Relaxed structures: P42/nmc HfO2(100) on Fm-3m GeTe(110)

4 cells of HfO2(100) on 3 of GeTe(110), with [010] along [1-1-2]; the film is strained by +2.1% and −0.1% in the plane and −1.0% along its normal. The learned potential PET-MAD placed the film on the substrate, for up to three pairs of terminations. DFT then relaxed up to 6 Å on each side of the interface, with the rest of the substrate held and the rest of the film rigid, and the same atoms of each slab alone.

The strained slab of P42/nmc HfO2(100) alone (44 Hf and 88 O atoms), relaxed in r2SCAN+rVV10:
132
Lattice="4.2036 5.9447 0 -8.4071 5.9447 0 0 0 32" pbc="T T F"
O 0.705 1.188 7.119
O -1.27 2.581 7.075
O -3.498 4.162 7.119
O 2.806 4.16 7.119
O -5.474 5.553 7.075
O 0.832 5.554 7.076
O -1.398 7.131 7.119
O -3.371 8.527 7.076
Hf 0.696 3.422 7.388
Hf -3.507 6.393 7.388
Hf 2.797 6.394 7.388
Hf -1.407 9.367 7.388
Hf -2.412 3.389 8.643
Hf -6.615 6.362 8.643
Hf -0.31 6.362 8.643
Hf -4.514 9.334 8.643
O 1.746 2.681 8.911
O -0.4 4.195 8.899
O -2.457 5.654 8.911
O 3.847 5.653 8.91
O -4.604 7.167 8.899
O 1.702 7.168 8.9
O -0.356 8.626 8.91
O -2.502 10.14 8.9
O -2.898 3.741 10.66
O -7.101 6.713 10.661
O -0.795 6.714 10.661
O -4.999 9.686 10.661
O -0.784 2.232 10.822
Hf 1.014 3.186 10.807
O -4.988 5.204 10.822
O 1.318 5.204 10.823
Hf -3.191 6.158 10.807
Hf 3.115 6.159 10.807
O -2.885 8.176 10.822
Hf -1.088 9.13 10.806
Hf -2.067 3.141 12.47
O -0.201 4.052 12.472
O -2.289 5.534 12.47
Hf -6.271 6.114 12.47
Hf 0.035 6.114 12.47
O -4.404 7.024 12.472
O 1.901 7.024 12.472
O -6.493 8.506 12.47
O -0.188 8.506 12.47
Hf -4.169 9.086 12.47
O -2.303 9.997 12.472
O -4.391 11.479 12.47
O -0.802 2.243 14.237
Hf 1.065 3.152 14.236
O -2.915 3.737 14.236
O -5.005 5.215 14.237
O 1.3 5.215 14.237
Hf -3.139 6.125 14.236
Hf 3.166 6.125 14.236
O -7.118 6.709 14.236
O -0.813 6.709 14.236
O -2.904 8.188 14.237
Hf -1.037 9.097 14.236
O -5.016 9.682 14.236
Hf -2.067 3.141 16
O -0.201 4.052 16.002
O -2.289 5.534 16
Hf -6.271 6.114 16
Hf 0.035 6.114 16
O -4.404 7.024 16.002
O 1.901 7.024 16.002
O -6.493 8.506 16
O -0.188 8.506 16
Hf -4.169 9.086 16
O -2.303 9.997 16.002
O -4.391 11.479 16
O -0.802 2.243 17.767
Hf 1.065 3.152 17.765
O -2.915 3.737 17.766
O -5.005 5.215 17.767
O 1.3 5.215 17.767
Hf -3.139 6.125 17.765
Hf 3.166 6.125 17.765
O -7.118 6.709 17.766
O -0.813 6.709 17.766
O -2.904 8.188 17.767
Hf -1.037 9.097 17.765
O -5.016 9.682 17.766
Hf -2.067 3.141 19.53
O -0.201 4.052 19.532
O -2.289 5.534 19.53
Hf -6.271 6.114 19.53
Hf 0.035 6.114 19.53
O -4.404 7.024 19.532
O 1.901 7.024 19.532
O -6.493 8.506 19.53
O -0.188 8.506 19.53
Hf -4.169 9.086 19.53
O -2.303 9.997 19.532
O -4.391 11.479 19.53
O -0.776 2.224 21.18
Hf 1.016 3.181 21.193
O -4.979 5.197 21.18
O 1.326 5.197 21.18
Hf -3.188 6.154 21.193
Hf 3.117 6.154 21.193
O -2.878 8.169 21.18
Hf -1.086 9.126 21.193
O -2.885 3.738 21.346
O -7.088 6.71 21.346
O -0.783 6.71 21.346
O -4.986 9.682 21.346
O 1.742 2.688 23.091
O -0.404 4.199 23.118
O -2.462 5.66 23.091
O 3.844 5.66 23.091
O -4.607 7.171 23.118
O 1.698 7.171 23.118
O -0.36 8.633 23.091
O -2.505 10.144 23.118
Hf -2.411 3.39 23.368
Hf -6.615 6.362 23.368
Hf -0.309 6.362 23.368
Hf -4.513 9.335 23.368
Hf 0.7 3.421 24.627
Hf -3.504 6.393 24.627
Hf 2.801 6.393 24.627
Hf -1.402 9.366 24.627
O 0.712 1.186 24.894
O -1.263 2.577 24.944
O -3.492 4.158 24.894
O 2.813 4.158 24.894
O -5.466 5.55 24.944
O 0.839 5.55 24.944
O -1.39 7.131 24.894
O -3.365 8.522 24.944
